Relaxed structures from a DFT study of Zr on Si's site in GeSi3 (P-4m2)

They can include metastable forms and reference structures, such as a clean host or a free molecule. Learned potentials proposed many of the starting structures, and made any amorphous part.

A periodic cell (Ge12Si35Zr, charge -3, atomic moments summing to 1.3 μB), relaxed in r2SCAN:
48
Lattice="-3.8855 -7.7711 -5.4926 3.8855 -7.7711 5.4926 -7.7711 3.8855 5.4926" pbc="T T T"
Zr -2.966 -5.84 -3.461
Si -5.677 -5.864 -2.839
Si -1.983 -9.756 -2.733
Si -2.082 -7.802 -1.473
Si -5.877 -3.95 -1.462
Si -2.061 -3.863 -1.49
Si -1.905 -11.681 -1.379
Si -5.911 -7.747 -1.433
Ge -7.829 -3.917 -0.09
Ge -3.969 -7.794 0.004
Ge -0.101 -7.806 -0.017
Ge -3.949 -3.867 -0.013
Ge -0.089 -3.814 -0.027
Ge 0.008 -15.374 0.099
Ge 0.025 -11.815 0.109
Si -7.901 -1.925 1.223
Si -0.027 -5.813 1.347
Si -0.018 -9.762 1.376
Si -3.927 -9.736 1.402
Si -7.845 -5.82 1.366
Si -3.927 -5.821 1.367
Si -3.948 -1.929 1.402
Si -0.039 -1.875 1.388
Si -5.873 -9.724 2.732
Si -1.956 -9.746 2.73
Si 1.933 -9.681 2.731
Si -5.879 -5.811 2.688
Si -1.961 -5.827 2.704
Si 1.898 -5.835 2.741
Si -5.971 -1.915 2.675
Si -1.985 -1.926 2.733
Si -8.546 -1.949 3.532
Si -5.924 -11.692 4.041
Si -1.938 -7.775 4.025
Si -5.915 -7.739 4.033
Si -5.924 -3.868 4.026
Si -5.918 0.026 4.034
Si 1.983 -7.763 4.101
Si -1.971 -3.882 4.054
Ge -3.918 -7.729 5.372
Ge -3.949 -3.881 5.445
Ge -0.002 -7.779 5.457
Ge -0.013 -3.903 5.476
Ge -3.972 -0.002 5.466
Si -3.908 -5.836 6.838
Si 0.056 -5.853 6.878
Si -3.94 -1.944 6.867
Si -1.933 -5.829 8.163

A periodic cell (Ge12Si35Zr, charge -1, atomic moments summing to 0.3 μB), relaxed in r2SCAN:
48
Lattice="-3.8855 -7.7711 -5.4926 3.8855 -7.7711 5.4926 -7.7711 3.8855 5.4926" pbc="T T T"
Si -6.118 -5.991 -2.671
Si -1.987 -11.618 -1.495
Si -5.849 -3.949 -1.459
Si -1.839 -3.894 -1.396
Si -5.902 -7.862 -1.341
Si -1.895 -7.832 -1.338
Ge -3.854 -3.895 -0.067
Ge -3.894 -7.785 -0.008
Ge -7.771 -3.886 -0.006
Ge 0.037 -7.788 0.052
Ge 0.043 -3.804 0.068
Ge -0.043 -15.186 0.209
Si -3.857 -5.817 1.345
Si 0.008 -9.767 1.43
Si -3.896 -9.726 1.388
Si -7.768 -5.829 1.399
Si 0.011 -5.799 1.414
Si -3.853 -1.953 1.374
Si -7.666 -1.939 1.391
Si 0.006 -1.769 1.381
Zr -0.004 -12.889 1.911
Si -1.963 -9.754 2.742
Si -5.824 -9.728 2.75
Si -9.728 -5.787 2.716
Si -5.782 -5.779 2.686
Si -1.938 -5.836 2.736
Si -1.918 -1.967 2.732
Si -5.763 -1.925 2.748
Si 1.949 -9.716 2.788
Si 1.922 -5.853 2.78
Si -9.42 -2.021 2.88
Si -5.755 -7.721 3.983
Si -1.98 -7.794 4.057
Si -5.815 -3.873 4.077
Si -1.929 -3.902 4.068
Si -5.828 0.022 4.083
Si -5.913 -11.611 4.169
Si 1.974 -7.747 4.176
Ge -7.747 -7.641 5.214
Ge -3.899 -7.762 5.507
Ge -0.043 -7.778 5.475
Ge -3.873 -3.881 5.493
Ge 0.01 -3.898 5.488
Ge -3.931 -0.035 5.556
Si -3.929 -5.82 6.898
Si -0.149 -5.846 6.88
Si -3.914 -1.971 6.934
Si -2.028 -5.774 8.28

A periodic cell (Ge12Si35Zr, charge -1, atomic moments summing to 1.3 μB), relaxed in r2SCAN:
48
Lattice="-3.8855 -7.7711 -5.4926 3.8855 -7.7711 5.4926 -7.7711 3.8855 5.4926" pbc="T T T"
Si -5.884 -5.94 -2.769
Si -1.943 -9.723 -2.747
Si -1.955 -11.678 -1.465
Si -5.866 -7.813 -1.401
Si -1.925 -7.797 -1.419
Si -5.943 -3.959 -1.353
Si -1.834 -3.908 -1.362
Ge -3.886 -7.801 -0.036
Ge -7.843 -3.869 0.046
Ge -3.863 -3.904 0.029
Ge -0.017 -15.349 0.069
Si 0.013 -9.648 1.345
Si -3.887 -9.747 1.358
Si -3.871 -5.861 1.364
Si -7.776 -5.849 1.397
Si -0.004 -5.833 1.402
Si -7.753 -1.927 1.438
Si -3.859 -1.942 1.39
Si 0.011 -1.829 1.406
Zr -0.017 -11.997 2.485
Si -5.816 -9.722 2.715
Si -1.976 -9.738 2.741
Si -1.949 -5.865 2.74
Si 1.921 -5.871 2.742
Si -5.807 -5.83 2.704
Si -9.667 -2.007 2.742
Si -1.923 -1.965 2.746
Si -5.793 -1.934 2.735
Si -5.827 -7.764 4.03
Si -5.881 -11.639 4.087
Si -1.957 -7.812 4.082
Si 1.957 -7.782 4.113
Si -5.798 -3.892 4.052
Si -1.932 -3.916 4.058
Si -5.812 0.01 4.076
Ge -7.777 -7.947 5.369
Ge -7.756 -3.848 5.438
Ge -3.906 -7.786 5.487
Ge -0.011 -7.792 5.472
Ge -3.868 -3.898 5.476
Ge 0.014 -3.931 5.47
Ge -3.893 -0.036 5.512
Ge -7.711 0.057 5.553
Si -0.029 -5.864 6.895
Si -3.891 -5.833 6.877
Si -3.904 -1.974 6.901
Si -5.792 -5.841 8.246
Si -1.962 -5.816 8.229

A periodic cell (Ge12Si35Zr, charge +1, atomic moments summing to 0.5 μB), relaxed in r2SCAN:
48
Lattice="-3.8855 -7.7711 -5.4926 3.8855 -7.7711 5.4926 -7.7711 3.8855 5.4926" pbc="T T T"
Si -5.981 -5.988 -2.752
Si -1.973 -11.681 -1.469
Si -5.871 -7.862 -1.377
Si -1.923 -7.824 -1.397
Si -5.932 -3.952 -1.362
Si -1.847 -3.91 -1.384
Ge -3.887 -7.801 -0.028
Ge -7.855 -3.897 0.038
Ge -3.875 -3.904 -0.015
Ge -0.023 -15.245 0.161
Si -3.886 -9.756 1.351
Si 0.028 -9.678 1.384
Si -7.766 -5.853 1.4
Si -3.866 -5.856 1.356
Si 0.005 -5.827 1.411
Si -3.867 -1.952 1.379
Si -7.704 -1.935 1.397
Si -0.001 -1.813 1.397
Zr -0.043 -12.212 2.344
Si -1.96 -9.77 2.728
Si -5.811 -9.74 2.709
Si -1.944 -5.881 2.725
Si -9.712 -5.842 2.723
Si -5.799 -5.817 2.693
Si -9.596 -2.046 2.732
Si -5.787 -1.955 2.741
Si -1.934 -1.997 2.728
Si -5.767 -7.767 3.991
Si -5.903 -11.619 4.126
Si -1.941 -7.822 4.075
Si -5.792 -3.904 4.06
Si -1.941 -3.941 4.061
Si -5.812 -0.003 4.071
Si 1.969 -7.752 4.157
Ge -7.739 -7.867 5.282
Ge -7.747 -3.855 5.444
Ge -3.885 -7.784 5.475
Ge -0.018 -7.785 5.484
Ge -3.871 -3.898 5.48
Ge 0 -3.923 5.459
Ge -3.903 -0.032 5.52
Ge -7.704 0.052 5.535
Si -3.892 -5.838 6.871
Si -0.099 -5.835 6.887
Si -3.89 -1.973 6.89
Si -5.825 -1.989 8.228
Si -5.792 -5.833 8.26
Si -2.003 -5.81 8.266

A periodic cell (Ge12Si35Zr), relaxed in r2SCAN:
48
Lattice="-3.8855 -7.7711 -5.4926 3.8855 -7.7711 5.4926 -7.7711 3.8855 5.4926" pbc="T T T"
Si -2.284 -5.803 -2.983
Si -1.941 -9.725 -2.737
Si -5.935 -5.833 -2.454
Si -2.009 -7.704 -1.504
Si -1.997 -3.927 -1.498
Si -1.859 -11.65 -1.37
Si -5.869 -7.838 -1.295
Si -5.839 -3.826 -1.299
Ge -3.823 -11.668 0.039
Ge -3.865 -7.775 0.014
Ge -0.042 -7.712 -0.049
Ge -3.844 -3.851 0.007
Ge -0.049 -3.949 -0.038
Ge -7.778 -3.849 0.06
Zr -0.767 -13.596 0.834
Si -3.839 -9.71 1.416
Si 0.009 -9.614 1.402
Si -7.772 -5.831 1.402
Si -3.841 -5.801 1.371
Si 0.016 -5.838 1.413
Si -0.014 -2.049 1.414
Si -7.908 -1.917 1.441
Si -3.906 -1.947 1.439
Si -5.794 -9.712 2.743
Si -5.782 -5.777 2.686
Si -5.899 -1.936 2.746
Si -1.912 -9.715 2.776
Si 1.971 -5.851 2.796
Si -1.922 -5.827 2.763
Si -1.949 -1.946 2.78
Si -5.72 -11.695 4.016
Si -5.691 -7.712 3.988
Si -1.882 -7.766 4.108
Si 2.01 -7.816 4.116
Si -5.827 -3.873 4.084
Si -1.904 -3.894 4.111
Si -5.841 -0.013 4.098
Ge -7.531 -7.559 5.44
Ge -7.584 3.654 5.426
Ge -3.835 -7.777 5.497
Ge 0.072 -7.793 5.528
Ge -3.871 -3.88 5.494
Ge -3.933 -0.039 5.555
Si 0.045 -5.856 6.944
Si -3.872 -5.826 6.874
Si -3.877 -1.97 6.937
Si -1.918 -5.862 8.212
Si -5.809 -5.823 8.225

A periodic cell (Ge12Si35Zr), relaxed in r2SCAN:
48
Lattice="-3.8855 -7.7711 -5.4926 3.8855 -7.7711 5.4926 -7.7711 3.8855 5.4926" pbc="T T T"
Zr -3.927 -7.559 -2.953
Si -5.865 -5.761 -2.776
Si -1.951 -9.686 -2.699
Si -1.921 -11.629 -1.405
Si -1.799 -7.674 -1.352
Si -5.881 -3.862 -1.397
Si -1.971 -3.853 -1.417
Si -5.977 -7.742 -1.299
Ge -3.867 -11.641 -0.006
Ge -3.862 -7.705 0.022
Ge -0.045 -3.941 -0.036
Ge -7.827 -3.804 -0.017
Ge -3.911 -3.835 -0.02
Si -3.847 -9.678 1.344
Si 0.025 -9.932 1.412
Si -0.025 -5.858 1.402
Si -3.897 -5.76 1.393
Si -7.814 -5.729 1.402
Si -0.053 -2.004 1.376
Si -7.788 -1.872 1.383
Si -3.907 -1.896 1.389
Si -1.933 -9.712 2.73
Si -5.784 -9.599 2.657
Si -1.958 -5.803 2.746
Si 1.903 -5.761 2.714
Si -5.846 -5.737 2.724
Si -9.75 -1.851 2.663
Si -5.853 -1.857 2.732
Si 1.958 -9.655 2.794
Si -2.009 -1.96 2.811
Si -5.82 -7.685 4.02
Si -5.883 -11.464 4.068
Si -1.926 -7.752 4.071
Si 1.974 -7.634 4.115
Si -1.953 -3.885 4.13
Si -5.822 -3.812 4.071
Si -5.873 0.096 4.06
Ge -7.723 -8.087 5.408
Ge -7.76 -10.816 5.451
Ge -3.886 -7.721 5.454
Ge 0.002 -7.704 5.502
Ge -3.902 -3.855 5.509
Ge -7.688 -4.003 5.573
Ge -4.015 0.058 5.567
Si -3.92 -5.796 6.889
Si -0.066 -5.78 6.941
Si -3.906 -1.912 6.898
Si -2.021 -5.694 8.269

A periodic cell (Ge12Si35Zr, charge -1, atomic moments summing to 0.4 μB), relaxed in r2SCAN:
48
Lattice="-3.8855 -7.7711 -5.4926 3.8855 -7.7711 5.4926 -7.7711 3.8855 5.4926" pbc="T T T"
Ge -3.861 -7.539 -5.179
Si -6.298 -5.882 -3.015
Zr -3.868 -5.83 -2.847
Si -5.875 -7.77 -1.591
Si -5.869 -3.959 -1.624
Si -1.863 -7.743 -1.526
Si -1.857 -3.928 -1.517
Si -1.846 -11.693 -1.306
Ge -3.89 -7.75 -0.144
Ge -3.9 -3.986 -0.149
Ge -7.712 -3.941 -0.082
Ge -7.731 -7.782 -0.035
Ge 0.016 -11.895 0.298
Si -7.403 -1.958 1.215
Si -3.786 -1.991 1.246
Si -3.946 -9.713 1.295
Si -3.916 -5.87 1.342
Si -0.016 -9.725 1.368
Si -7.726 -5.853 1.386
Si 0.043 -5.835 1.393
Si 0.098 -1.953 1.363
Si -2.001 -9.704 2.629
Si -1.883 -1.989 2.619
Si -9.193 -1.933 2.577
Si -5.837 -9.709 2.747
Si -1.947 -5.831 2.653
Si -5.624 -1.967 2.691
Si 1.884 -9.665 2.785
Si -9.653 -5.889 2.767
Si -5.818 -5.877 2.771
Si -1.985 -7.774 3.96
Si -1.99 -3.891 3.987
Si -5.794 -0.021 4.041
Si -5.804 -3.894 4.051
Si -5.901 -11.612 4.171
Si -5.905 -7.815 4.166
Si 2.038 -7.728 4.18
Ge -0.055 -7.787 5.377
Ge -3.866 -7.744 5.44
Ge -0.057 -3.887 5.391
Ge -7.75 -3.873 5.474
Ge -3.885 -3.895 5.482
Ge -7.73 -0.031 5.477
Si -0.403 -5.837 6.737
Si -3.985 -5.831 6.902
Si -3.882 -1.949 6.878
Si -2.122 -5.795 8.301
Si -5.797 -1.937 8.27

A periodic cell (Ge12Si35Zr, charge -1, atomic moments summing to 0.4 μB), relaxed in r2SCAN:
48
Lattice="-3.8855 -7.7711 -5.4926 3.8855 -7.7711 5.4926 -7.7711 3.8855 5.4926" pbc="T T T"
Si -6.058 -5.809 -2.625
Si -1.941 -11.634 -1.483
Si -5.856 -7.785 -1.403
Si -1.866 -7.774 -1.4
Si -5.851 -3.846 -1.394
Si -1.87 -3.821 -1.378
Ge -3.859 -11.645 -0.042
Ge -3.86 -7.749 -0.048
Ge -3.855 -3.866 -0.04
Ge -7.778 -3.848 0.009
Si 0.001 -9.776 1.347
Si -3.871 -9.701 1.348
Si -3.851 -5.804 1.348
Si -7.747 -5.813 1.376
Si 0.027 -5.829 1.361
Si -7.686 -1.908 1.393
Si -3.832 -1.934 1.37
Si 0.044 -1.887 1.363
Zr 0.032 -13.678 1.506
Si -5.81 -9.709 2.701
Si -1.935 -9.719 2.705
Si -9.69 -5.786 2.715
Si -5.78 -5.801 2.697
Si -1.914 -5.821 2.709
Si -5.757 -1.93 2.723
Si -1.898 -1.923 2.712
Si -9.438 -1.896 2.9
Si -5.781 -11.679 3.998
Si -1.921 -7.774 4.036
Si 1.923 -7.82 3.984
Si -5.798 -7.749 4.012
Si -1.911 -3.872 4.04
Si -5.804 -3.876 4.057
Si -5.809 0.014 4.055
Ge -3.867 -7.768 5.445
Ge 0.029 -7.784 5.442
Ge -7.758 -7.75 5.357
Ge -7.724 -3.906 5.513
Ge -3.858 -3.874 5.457
Ge -7.72 0.029 5.52
Ge -3.894 -0.013 5.506
Si -3.901 -5.828 6.838
Si -0.04 -5.837 6.823
Si -3.89 -1.953 6.884
Si -5.847 -5.865 8.169
Si -1.949 -5.842 8.162
Si -5.831 -1.949 8.215
Ge -3.876 -3.975 10.774

A periodic cell (Ge12Si35Zr, charge -1, atomic moments summing to 1.3 μB), relaxed in r2SCAN:
48
Lattice="-3.8855 -7.7711 -5.4926 3.8855 -7.7711 5.4926 -7.7711 3.8855 5.4926" pbc="T T T"
Zr -3.558 -6.361 -4.024
Si -5.835 -5.817 -2.764
Si -1.922 -11.627 -1.447
Si -5.863 -7.727 -1.411
Si -1.898 -7.72 -1.4
Si -5.838 -3.869 -1.436
Si -1.904 -3.738 -1.329
Ge -0.021 -11.867 0.005
Ge -7.78 -7.756 0.017
Ge -3.881 -7.734 -0.041
Ge -7.773 -3.857 -0.005
Ge -3.897 -3.855 -0.005
Ge 0.039 -3.777 0.058
Si -0.022 -9.845 1.321
Si -3.873 -9.688 1.342
Si -7.764 -5.799 1.386
Si -3.879 -5.802 1.375
Si -0.001 -5.821 1.355
Si -7.681 -1.892 1.369
Si -3.845 -1.916 1.391
Si 0.022 -1.788 1.459
Si -5.809 -9.654 2.685
Si -1.937 -9.709 2.704
Si -9.677 -5.753 2.749
Si -5.813 -5.793 2.723
Si -1.931 -5.808 2.715
Si -5.77 -1.901 2.743
Si -1.933 -1.901 2.759
Si -9.345 -1.799 2.981
Si 1.83 -7.781 3.914
Si -5.748 -11.631 3.951
Si -1.934 -7.762 4.038
Si -5.863 -7.74 4.053
Si -5.827 -3.86 4.062
Si -1.941 -3.865 4.052
Si -5.822 0.05 4.074
Ge -3.886 -7.749 5.432
Ge 0.013 -3.863 5.442
Ge 0.005 -7.769 5.455
Ge -7.744 -3.926 5.513
Ge -3.881 -3.867 5.47
Si -3.886 -5.819 6.847
Si 0.031 -5.817 6.83
Si -3.894 -1.932 6.875
Si -5.867 -5.862 8.135
Si -1.909 -5.835 8.155
Si -5.843 -1.896 8.192
Ge -3.914 -4.263 10.516

A periodic cell (Ge24Si71Zr, charge -1, atomic moments summing to 0.2 μB), relaxed in r2SCAN:
96
Lattice="7.7711 0 -10.9852 3.8855 11.6566 -5.4926 7.7711 3.8855 10.9852" pbc="T T T"
Si 9.705 7.778 -12.394
Si 9.675 11.637 -12.363
Si 13.616 11.634 -12.363
Ge 11.646 7.766 -10.991
Ge 11.645 11.663 -10.991
Si 11.632 5.834 -9.575
Si 7.756 5.859 -9.582
Si 7.765 9.706 -9.573
Si 11.645 9.716 -9.584
Si 15.517 13.579 -9.595
Zr 7.782 1.86 -9.472
Si 9.697 5.829 -8.242
Si 9.709 9.704 -8.239
Si 13.584 9.702 -8.239
Si 13.588 13.586 -8.24
Si 9.975 1.951 -8.089
Si 5.783 3.914 -6.859
Si 9.739 3.922 -6.857
Si 5.814 7.761 -6.891
Si 9.707 7.77 -6.896
Si 13.584 7.768 -6.896
Si 5.854 11.625 -6.945
Si 13.594 11.65 -6.897
Si 9.704 11.654 -6.899
Ge 3.859 3.892 -5.455
Ge 7.76 3.873 -5.494
Ge 11.668 3.905 -5.455
Ge 7.763 7.764 -5.496
Ge 11.645 7.769 -5.491
Ge 7.764 11.645 -5.497
Ge 11.649 11.652 -5.502
Ge 15.537 11.65 -5.492
Si 3.879 1.937 -4.078
Si 7.757 1.944 -4.078
Si 3.87 5.825 -4.061
Si 7.764 5.826 -4.084
Si 11.662 5.849 -4.058
Si 3.876 9.684 -4.097
Si 7.763 9.713 -4.085
Si 11.642 9.722 -4.09
Si 15.536 9.712 -4.08
Si 11.69 13.596 -4.087
Si 15.547 13.602 -4.086
Si 5.817 9.711 -2.758
Si 9.704 9.705 -2.75
Si 13.583 9.715 -2.76
Si 17.484 13.595 -2.754
Si 5.817 1.935 -2.741
Si 5.825 5.826 -2.741
Si 9.705 5.822 -2.742
Si 13.599 5.829 -2.733
Si 17.481 9.718 -2.744
Si 9.77 13.591 -2.749
Si 13.617 13.589 -2.747
Si 13.555 3.848 -1.457
Si 1.942 3.89 -1.421
Si 5.82 3.886 -1.405
Si 9.701 3.881 -1.408
Si 5.817 7.78 -1.408
Si 9.699 7.771 -1.403
Si 13.582 7.788 -1.414
Si 9.706 11.651 -1.41
Si 13.596 11.655 -1.404
Ge 15.532 7.853 -0.054
Ge 3.878 3.891 -0.005
Ge 7.761 3.878 -0.001
Ge 11.645 3.878 -0.006
Ge 7.755 7.759 0.004
Ge 11.642 7.77 -0.003
Ge 7.777 11.609 0.019
Ge 11.648 11.646 -0.007
Ge 15.541 11.676 -0.006
Ge 15.516 15.519 0.024
Si 3.971 1.948 1.395
Si 7.723 5.822 1.413
Si 11.558 5.831 1.401
Si 7.771 9.689 1.435
Si 11.644 9.713 1.411
Si 11.647 13.594 1.406
Si 5.794 5.822 2.747
Si 9.646 5.816 2.75
Si 13.584 9.707 2.744
Si 9.682 13.561 2.713
Si 13.603 13.564 2.731
Si 9.712 9.691 2.758
Si 13.347 5.836 2.883
Si 5.817 3.885 4.087
Si 9.704 3.877 4.087
Si 9.706 7.762 4.099
Si 9.704 11.645 4.087
Ge 11.643 15.402 5.334
Ge 7.76 3.878 5.49
Ge 7.757 7.764 5.493
Ge 11.644 11.622 5.494
Si 7.761 5.828 6.902
Si 9.706 5.818 8.233

A periodic cell (Ge24Si71Zr, charge +1, atomic moments summing to 0.5 μB), relaxed in r2SCAN:
96
Lattice="7.7711 0 -10.9852 3.8855 11.6566 -5.4926 7.7711 3.8855 10.9852" pbc="T T T"
Si 9.717 9.703 -13.734
Si 9.716 7.772 -12.384
Si 9.672 11.601 -12.333
Si 13.635 11.623 -12.324
Ge 11.65 7.774 -10.981
Ge 11.651 11.652 -10.983
Ge 7.765 0.285 -10.797
Si 11.648 5.828 -9.587
Si 7.768 5.862 -9.625
Si 11.65 9.716 -9.572
Si 7.733 9.722 -9.527
Si 15.557 13.603 -9.529
Zr 7.737 3.271 -8.661
Si 9.848 1.816 -8.237
Si 9.714 5.816 -8.238
Si 5.797 9.745 -8.18
Si 9.704 9.704 -8.236
Si 13.593 9.713 -8.229
Si 9.784 3.861 -6.857
Si 5.821 7.779 -6.875
Si 9.696 7.768 -6.882
Si 13.581 7.775 -6.887
Si 9.7 11.653 -6.893
Si 13.59 11.659 -6.89
Si 5.73 3.864 -6.837
Si 5.767 11.708 -6.815
Ge 7.763 3.869 -5.485
Ge 7.761 7.781 -5.481
Ge 11.642 7.772 -5.488
Ge 3.886 7.851 -5.469
Ge 7.761 11.654 -5.493
Ge 11.643 11.666 -5.501
Ge 15.533 11.669 -5.491
Ge 11.711 3.877 -5.445
Si 3.883 1.93 -4.079
Si 7.763 1.929 -4.077
Si 7.763 5.84 -4.09
Si 11.644 5.844 -4.077
Si 3.884 5.9 -4.078
Si 7.762 9.728 -4.074
Si 11.626 9.734 -4.099
Si 15.525 9.731 -4.091
Si 3.891 9.841 -4.073
Si 11.679 13.604 -4.087
Si 15.546 13.61 -4.082
Si 13.568 9.744 -2.774
Si 17.478 9.745 -2.767
Si 5.82 1.939 -2.74
Si 9.706 1.945 -2.738
Si 5.824 5.825 -2.741
Si 9.703 5.821 -2.742
Si 13.588 5.824 -2.748
Si 5.826 9.711 -2.731
Si 9.702 9.718 -2.738
Si 9.758 13.592 -2.734
Si 13.609 13.608 -2.742
Si 1.984 3.904 -1.469
Si 13.539 7.803 -1.463
Si 5.824 3.886 -1.397
Si 9.702 3.886 -1.393
Si 5.827 7.77 -1.393
Si 9.694 7.776 -1.4
Si 9.717 11.658 -1.381
Si 13.572 11.668 -1.401
Si 13.643 3.951 -1.317
Ge 15.536 7.691 -0.21
Ge 3.879 3.881 -0.001
Ge 7.763 3.89 0.01
Ge 11.647 3.888 0.002
Ge 7.762 7.779 0.015
Ge 11.64 7.773 -0.003
Ge 11.651 11.672 0.028
Ge 15.525 11.703 -0.02
Ge 15.506 15.522 0.032
Ge 7.801 11.65 0.054
Si 3.962 1.941 1.4
Si 7.728 5.837 1.409
Si 11.552 5.834 1.399
Si 7.78 9.712 1.439
Si 11.645 9.714 1.408
Si 11.649 13.62 1.437
Si 13.42 5.697 2.769
Si 5.801 5.831 2.755
Si 9.647 5.837 2.761
Si 9.721 9.73 2.776
Si 13.585 9.704 2.755
Si 9.73 13.647 2.807
Si 5.839 3.886 4.088
Si 9.698 3.892 4.098
Si 9.681 7.784 4.101
Si 9.718 11.686 4.117
Ge 7.766 3.889 5.508
Ge 7.746 7.778 5.506
Ge 11.576 7.795 5.557
Si 7.763 5.837 6.903
Si 9.713 5.811 8.232

A periodic cell (Ge24Si71Zr), relaxed in r2SCAN:
96
Lattice="7.7711 0 -10.9852 3.8855 11.6566 -5.4926 7.7711 3.8855 10.9852" pbc="T T T"
Si 9.732 9.721 -13.729
Si 9.715 7.783 -12.385
Si 9.666 11.596 -12.313
Si 13.665 11.598 -12.301
Ge 11.659 7.775 -10.988
Ge 11.661 11.653 -10.981
Ge 7.735 11.626 -10.93
Ge 7.765 0.363 -10.741
Si 7.753 5.799 -9.618
Si 11.639 5.829 -9.589
Si 11.66 9.711 -9.576
Si 7.728 9.706 -9.519
Si 15.569 13.618 -9.54
Zr 7.772 2.685 -9.066
Si 9.696 5.797 -8.255
Si 9.99 1.816 -8.155
Si 9.712 9.702 -8.239
Si 13.603 9.721 -8.229
Si 5.793 9.76 -8.169
Si 9.756 3.844 -6.901
Si 5.786 3.859 -6.899
Si 5.828 7.785 -6.888
Si 9.706 7.752 -6.904
Si 13.59 7.781 -6.888
Si 9.71 11.66 -6.918
Si 13.598 11.67 -6.899
Si 5.752 11.717 -6.795
Ge 3.868 3.914 -5.462
Ge 7.772 3.858 -5.517
Ge 11.678 3.888 -5.471
Ge 7.773 7.778 -5.492
Ge 11.645 7.776 -5.493
Ge 3.902 7.87 -5.479
Ge 7.775 11.658 -5.507
Ge 11.645 11.679 -5.515
Ge 15.543 11.68 -5.495
Si 3.881 1.946 -4.086
Si 7.769 1.933 -4.089
Si 7.776 5.822 -4.112
Si 11.659 5.837 -4.087
Si 3.906 5.904 -4.109
Si 7.766 9.725 -4.088
Si 11.625 9.745 -4.121
Si 15.535 9.739 -4.093
Si 3.899 9.859 -4.092
Si 11.713 13.604 -4.09
Si 15.562 13.616 -4.084
Si 5.822 1.953 -2.751
Si 5.84 5.833 -2.756
Si 9.712 5.829 -2.754
Si 13.558 9.77 -2.793
Si 1.948 1.94 -2.74
Si 9.714 1.954 -2.749
Si 13.595 5.836 -2.745
Si 5.83 9.719 -2.736
Si 9.705 9.73 -2.747
Si 9.796 13.609 -2.74
Si 13.634 13.62 -2.735
Si 2.015 3.934 -1.496
Si 13.522 7.828 -1.494
Si 5.835 3.894 -1.406
Si 9.709 3.891 -1.406
Si 5.833 7.772 -1.406
Si 9.696 7.779 -1.414
Si 9.725 11.666 -1.391
Si 13.589 11.674 -1.398
Si 13.667 3.962 -1.305
Ge 15.54 7.847 -0.292
Ge 3.892 3.891 -0.002
Ge 7.774 3.895 0.007
Ge 11.651 3.894 -0.007
Ge 7.766 7.788 0.01
Ge 11.638 7.783 -0.006
Ge 11.658 11.676 0.023
Ge 15.533 11.67 0.009
Ge 7.824 11.645 0.076
Si 4.018 1.937 1.381
Si 7.71 5.84 1.403
Si 11.521 5.832 1.385
Si 11.649 9.717 1.405
Si 11.651 13.622 1.432
Si 7.8 9.703 1.452
Si 13.59 9.707 2.746
Si 13.32 5.708 2.833
Si 5.79 5.838 2.755
Si 9.627 5.846 2.752
Si 9.735 9.73 2.787
Si 9.735 13.67 2.811
Si 5.837 3.893 4.093
Si 9.706 3.903 4.101
Si 9.708 7.781 4.106
Si 9.728 11.696 4.107
Ge 7.769 3.901 5.511
Ge 7.763 7.789 5.503
Si 7.773 5.848 6.905
Si 9.739 9.765 8.196

A periodic cell (Ge24Si71Zr, charge +2), relaxed in r2SCAN:
96
Lattice="7.7711 0 -10.9852 3.8855 11.6566 -5.4926 7.7711 3.8855 10.9852" pbc="T T T"
Si 9.727 7.778 -12.38
Si 9.678 11.617 -12.325
Si 13.644 11.62 -12.307
Ge 11.661 7.77 -10.977
Ge 11.655 11.653 -10.974
Ge 7.766 0.201 -10.855
Si 11.649 5.824 -9.582
Si 7.756 5.871 -9.611
Si 11.661 9.709 -9.576
Si 7.747 9.723 -9.523
Si 15.552 13.605 -9.521
Zr 7.758 3.296 -8.632
Si 9.848 1.793 -8.25
Si 9.712 5.823 -8.237
Si 5.793 9.746 -8.184
Si 9.719 9.709 -8.235
Si 13.597 9.72 -8.225
Si 9.777 3.873 -6.851
Si 5.83 7.797 -6.862
Si 9.699 7.774 -6.882
Si 13.587 7.779 -6.888
Si 9.719 11.653 -6.897
Si 13.593 11.659 -6.888
Si 5.746 3.887 -6.84
Si 5.81 11.726 -6.821
Ge 7.765 3.873 -5.469
Ge 7.772 7.786 -5.475
Ge 11.648 7.777 -5.492
Ge 3.884 7.853 -5.474
Ge 7.79 11.655 -5.486
Ge 11.652 11.67 -5.495
Ge 15.531 11.673 -5.486
Ge 11.721 3.868 -5.447
Si 3.887 1.932 -4.066
Si 7.77 1.925 -4.074
Si 7.767 5.846 -4.084
Si 11.631 5.843 -4.092
Si 3.896 5.896 -4.072
Si 7.775 9.726 -4.068
Si 11.627 9.731 -4.104
Si 15.527 9.734 -4.088
Si 11.679 13.603 -4.087
Si 15.539 13.608 -4.08
Si 3.894 9.826 -4.031
Si 13.578 5.842 -2.76
Si 17.479 9.746 -2.764
Si 13.568 9.755 -2.776
Si 5.828 1.944 -2.734
Si 9.706 1.948 -2.725
Si 5.831 5.827 -2.73
Si 9.706 5.828 -2.735
Si 5.845 9.716 -2.714
Si 9.714 9.724 -2.728
Si 9.765 13.599 -2.727
Si 13.606 13.618 -2.737
Si 17.472 13.606 -2.732
Si 1.985 3.915 -1.456
Si 13.533 7.811 -1.468
Si 5.826 3.884 -1.393
Si 9.69 3.89 -1.395
Si 5.838 7.769 -1.386
Si 9.703 7.778 -1.396
Si 9.716 11.664 -1.38
Si 13.562 11.672 -1.405
Si 13.604 3.976 -1.324
Ge 15.527 7.667 -0.204
Ge 3.883 3.887 0.005
Ge 7.761 3.893 0.016
Ge 11.624 3.89 0.01
Ge 7.774 7.777 0.022
Ge 11.645 7.779 0.007
Ge 11.649 11.679 0.031
Ge 15.519 11.707 -0.036
Ge 15.506 15.528 0.033
Ge 7.814 11.654 0.07
Si 3.973 1.942 1.399
Si 7.731 5.833 1.414
Si 11.546 5.834 1.401
Si 7.781 9.706 1.441
Si 11.635 9.721 1.409
Si 11.644 13.626 1.437
Si 13.436 5.691 2.741
Si 5.804 5.839 2.759
Si 9.647 5.837 2.772
Si 9.717 9.738 2.782
Si 13.571 9.726 2.758
Si 9.734 13.653 2.813
Si 5.844 3.891 4.083
Si 9.695 3.893 4.106
Si 9.678 7.787 4.097
Si 9.712 11.694 4.12
Ge 7.763 3.898 5.514
Ge 7.748 7.787 5.51
Ge 11.572 7.786 5.551
Si 7.76 5.843 6.902
Si 9.707 5.837 8.236
